Relaxed surfaces of NaAlTi2O6 (R-3)

Miller indices refer to the conventional cell with roughly a = 5.0 Å, c = 29.3 Å. A slab's termination, or an adsorbate's site, needn't be the most stable one. Unless it was free, the lattice is the bulk crystal's, which may come from another functional.

A (0001) slab (4 Al, 4 Na, 24 O and 8 Ti atoms), relaxed in r2SCAN:
40
Lattice="5.0309 0 0 -2.5155 4.3569 0 0 0 33.4914" pbc="T T F"
Na 0 0 7.648
O 0.909 1.701 8.618
O -1.497 2.72 8.618
O 0.588 4.293 8.618
Ti 2.515 1.452 9.423
Ti 0 2.905 9.73
O 1.708 0.132 10.851
O 4.062 1.413 10.851
O 1.776 2.812 10.851
Al 0 0 11.662
Al 2.515 1.452 12.161
O 3.486 0.033 12.959
O 0.801 1.321 12.959
O 3.259 3.002 12.959
Ti 0 2.905 14.022
Ti 0 0 14.432
O -0.616 1.532 15.18
O 1.497 3.057 15.18
O -0.881 4.125 15.18
Na 2.515 1.452 16.408
Na 0 2.905 17.083
O 3.396 0.232 18.311
O 1.018 1.3 18.311
O 3.132 2.825 18.311
Ti 0 0 19.059
Ti 2.515 1.452 19.47
O -0.743 1.355 20.532
O 1.714 3.036 20.532
O -0.971 4.323 20.532
Al 0 2.905 21.331
Al 0 0 21.83
O 0.739 1.545 22.64
O -1.547 2.944 22.64
O 0.807 4.225 22.64
Ti 2.515 1.452 23.761
Ti 0 2.905 24.069
O 1.927 0.063 24.873
O 4.012 1.637 24.873
O 1.607 2.656 24.873
Na 0 0 25.843

A (2-1-13) slab (10 Al, 10 Na, 60 O and 20 Ti atoms), relaxed in r2SCAN with the first 38 atoms held:
100
Lattice="8.7138 0 0 -1.4523 9.996 0 0 0 26.8688" pbc="T T F"
O -0.079 6.984 11.202
O 6.042 7.05 11.459
O 1.419 9.367 11.542
Ti 1.452 3.075 11.582
O 2.752 7.085 11.592
Ti 4.357 2.681 11.685
O 4.489 9.41 11.706
O 7.163 9.425 11.763
Al 7.262 0.871 12.155
Al 1.452 0.395 12.279
O 0.098 1.837 12.672
O 2.773 1.852 12.728
Ti 2.905 8.581 12.75
O 4.51 4.177 12.842
O 5.843 1.895 12.893
Ti 5.809 8.187 12.852
O 1.22 4.212 12.975
O 7.341 4.278 13.232
Na 0 6.275 13.349
Na 2.905 5.62 13.52
O 4.278 7.617 13.637
O 1.685 7.683 13.893
O 7.228 0.005 13.976
Ti 5.809 3.708 14.017
O 7.108 7.718 14.026
O 1.584 0.047 14.141
Ti 0 3.314 14.119
O 4.259 0.062 14.197
Al 2.905 1.504 14.59
Al 5.809 1.028 14.714
O 4.455 2.47 15.106
O 7.13 2.485 15.163
Ti 7.262 9.214 15.184
O 1.486 2.528 15.327
O 0.153 4.81 15.277
Ti 1.452 8.82 15.286
O 5.577 4.845 15.41
O 2.984 4.911 15.667
O 7.325 8.693 6.855
O 1.522 9.513 6.92
O 4.34 7.895 7.031
Ti 3.167 9.208 7.54
Al -0.099 9.594 7.606
Ti 6.037 7.918 7.789
O 4.427 3.417 7.888
O 0.848 1.234 8.002
O 5.587 0.644 8.091
O 7.304 2.96 8.273
Na -0.348 5.099 8.279
Na 2.49 4.074 8.626
Ti 5.512 2.574 8.829
O 6.933 6.707 8.87
O 1.658 6.162 9.056
Ti -0.212 2.003 9.26
O 0.216 8.906 9.281
O 5.785 8.903 9.297
O 2.811 8.897 9.373
Al 4.377 9.949 9.936
Al 2.86 0.225 10.019
O 0.345 3.571 10.129
O 4.356 1.269 10.202
Ti 1.53 7.402 10.224
O 7.118 1.258 10.362
Ti 7.285 7.908 10.386
O 5.517 3.537 10.486
O 1.485 1.273 10.582
O 2.963 3.668 10.822
Na 4.325 5.606 10.771
Na 7.287 4.848 11.044
Na 4.332 7.047 15.825
O -0.058 8.227 16.046
Na 7.294 6.289 16.097
O 2.872 0.626 16.287
O 6.102 8.358 16.383
O 5.953 0.641 16.507
Ti 4.334 3.987 16.482
Ti 1.375 4.493 16.645
O 0.001 0.63 16.667
O 2.56 8.324 16.74
Al 1.497 1.674 16.85
Al 7.241 1.946 16.932
O 0.094 2.998 17.496
O 2.689 2.989 17.588
O 5.834 2.992 17.571
Ti 3.117 9.892 17.609
O 1.246 5.733 17.812
O 4.685 5.188 17.999
Ti 6.107 9.321 18.04
Na 0.414 7.821 18.243
Na 3.252 6.796 18.59
O 4.315 8.935 18.595
O 7.484 1.255 18.778
O 3.509 0.665 18.867
O 7.192 8.478 18.981
Ti 5.582 3.977 19.079
Al 3.003 2.301 19.263
Ti -0.262 2.687 19.329
O 7.278 4 19.837
O 1.383 2.382 19.949
O 4.293 3.202 20.014

A (01-12) slab (6 Al, 6 Na, 36 O and 12 Ti atoms), relaxed in r2SCAN:
60
Lattice="5.0309 0 0 0 10.1009 0 0 0 26.9997" pbc="T T F"
O 1.897 4.504 7.306
O 2.119 1.577 7.438
Na 4.769 5.269 7.383
O 4.366 9.646 7.763
Al 2.884 0.313 8.289
Ti 2.343 3.197 8.274
O 3.688 7.148 8.415
O 4.103 3.482 8.919
Ti 5.014 8.425 8.88
O 0.998 6.769 9.115
O 1.836 9.219 9.183
Ti 2.542 7.345 9.769
O 3.355 1.04 9.87
O 1.407 3.149 9.928
Ti 4.842 2.28 10.129
Na 0.032 5.201 10.46
O 4.134 8.687 10.514
Al 2.473 10.006 11.003
O 3.069 6.136 11.069
O 0.783 0.638 11.287
O 1.716 8.352 11.651
O 4.438 2.926 11.761
Na 2.376 3.865 11.905
Al 0.014 9.11 12.105
O 3.499 0.206 12.518
O 0.962 5.702 12.535
Ti 2.482 6.813 12.709
Ti 0.045 1.624 12.975
O 4.281 7.803 13.232
O 1.669 2.248 13.409
O 3.362 5.347 13.591
O 0.75 9.893 13.768
Ti 4.986 5.971 14.025
Ti 2.549 0.782 14.291
O 4.069 1.893 14.465
O 1.532 7.389 14.482
Al 5.017 8.586 14.894
Na 2.655 3.73 15.094
O 0.593 4.669 15.239
O 3.315 9.344 15.349
O 4.248 6.957 15.713
O 1.962 1.459 15.93
Al 2.558 7.69 15.997
Na 4.999 2.395 16.54
O 0.897 9.009 16.486
Ti 0.189 5.315 16.871
O 3.624 4.446 17.071
O 1.676 6.555 17.13
Ti 2.489 0.25 17.231
O 3.194 8.477 17.817
O 4.033 0.826 17.885
O 0.928 4.113 18.081
Ti 0.017 9.271 18.12
O 1.343 0.447 18.585
Ti 2.688 4.399 18.726
Al 2.147 7.282 18.711
O 0.665 8.05 19.237
Na 0.262 2.326 19.617
O 2.912 6.019 19.562
O 3.134 3.091 19.694

A (10-14) slab (6 Al, 6 Na, 36 O and 12 Ti atoms), relaxed in r2SCAN:
60
Lattice="5.0309 0 0 0 11.2844 0 0 0 25.0103" pbc="T T F"
O 0.697 10.298 6.903
Na 2.489 8.949 7.452
O 1.703 1.54 7.8
O 1.611 6.651 7.806
Ti 0.24 0.271 7.916
O 0.759 4.002 7.964
Ti 0.182 5.76 8.294
Al 2.313 3.173 8.429
O 4.012 7.186 8.526
O 3.61 10.7 8.56
O 3.904 2.146 8.767
O 3.418 4.632 8.852
Ti 2.627 0.664 9.36
Ti 2.629 6.447 9.475
Na 5.01 8.993 9.482
O 1.015 11.077 9.548
Al 4.875 3.428 9.582
O 2.014 8.101 10.041
O 1.539 2.842 10.058
O 0.737 5.577 10.057
O 3.119 0.982 11.13
O 4.233 3.696 11.304
O 3.351 6.276 11.408
O 4.174 8.997 11.589
Na 0.045 11.234 11.613
Ti 2.476 2.631 11.755
Al 0.018 5.522 11.81
Ti 2.551 8.232 11.79
O 0.986 1.787 12.545
O 1.497 4.411 12.476
O 1.019 6.943 12.535
O 1.53 9.568 12.466
Ti 4.996 3.122 13.22
Al 2.498 5.832 13.2
Ti 0.04 8.723 13.255
Na 2.471 0.12 13.398
O 3.373 2.357 13.422
O 4.196 5.078 13.603
O 3.313 7.658 13.706
O 4.427 10.372 13.88
O 0.501 3.253 14.97
O 1.779 5.777 14.954
O 0.977 8.512 14.953
Al 2.672 7.926 15.428
O 1.501 0.277 15.462
Na 2.536 2.361 15.528
Ti 4.918 4.907 15.535
Ti 4.919 10.69 15.651
O 4.129 6.722 16.158
O 3.643 9.208 16.243
O 3.936 0.654 16.45
O 3.535 4.168 16.484
Al 0.202 8.181 16.581
Ti 2.334 5.594 16.717
O 1.756 7.353 17.046
Ti 2.275 11.084 17.095
O 0.905 4.703 17.204
O 0.812 9.814 17.21
Na 0.027 2.405 17.558
O 1.818 1.057 18.107
